CuAgGa4As2S4 (C222)

This crystal was derived from CuGa2AsS2 (I-4m2; itself a constructed crystal) by replacing 50% of the Cu by Ag in an ordered pattern.

How was it computed?
We optimised the atoms and lattice with plane-wave HSE06 in our DFT code, keeping the symmetry. For comparison we relaxed it with r2SCAN (our DFT code) and r2SCAN+D4+SOC (our DFT code).

Computing times, on virtual CPUs of a shared AMD EPYC server
Method | k-points | One run
HSE06 (our DFT code) | 4×4×4 | 97 s on 4 CPUs
r2SCAN (our DFT code) | 4×4×4 | 93 s on 1 CPU
r2SCAN+D4+SOC (our DFT code) | 4×4×4 | 1.9 min on 2 CPUs
TASK (GPAW) | 4×4×4 | not given
HISS (our DFT code) | 3×3×3 | 68 s on 2 CPUs
One run is the wall time to compute the 12-atom cell from scratch, at fixed geometry with those k-points, plus any analysis of its bands, orbitals and charges, which differs between methods. Semilocal runs correct the energies, forces and stresses of HISS (our DFT code) for a coarse k-mesh, and a single run's time leaves them out.

The formation energy's elemental references include the S8 molecule.

What does the calculation predict?
Method | Band gap (eV) | Formation energy (eV/atom) | Volume per atom (Å³) | Harmonic-mean electron mass (m_e)
HSE06 | 1.09 | −0.567 | 21.24 | n/a
r2SCAN | 0.39 | −0.566 | 20.97 | 0.102
r2SCAN+D4+SOC | 0.42 | −0.587 | 20.69 | 0.111

The hybrid HISS in our DFT code disagrees on the band gap, giving 1.62 eV. Local-orbital LDA in the program CP2K disagrees on the band gap, giving 0.00 eV.

What is known of its stability?
At 0 K, HSE06 finds no imaginary vibration at the zone centre. Its HSE06 energy of mixing from CuGa2AsS2 and AgGa2AsS2 in the I-4m2 structure is +7 meV/atom.

Where are the atoms?
The crystal is orthorhombic (C222). Its primitive cell in POSCAR format:
CuAgGa4As2S4
1.0
-3.8843 3.8843 0
-3.8835 -3.8835 0
1.9418 1.9418 8.4496
S Ag Cu Ga As
4 1 1 4 2
Direct
0.7346 0.3505 0.1745
0.2654 0.824 0.1745
0.7346 0.6495 0.8255
0.2654 0.176 0.8255
0 0 0
0.5 0.5 0
0 0.3365 0.673
0.5 0.8343 0.6687
0.5 0.1657 0.3313
0 0.6635 0.327
0.755 0 0.5
0.245 0.5 0.5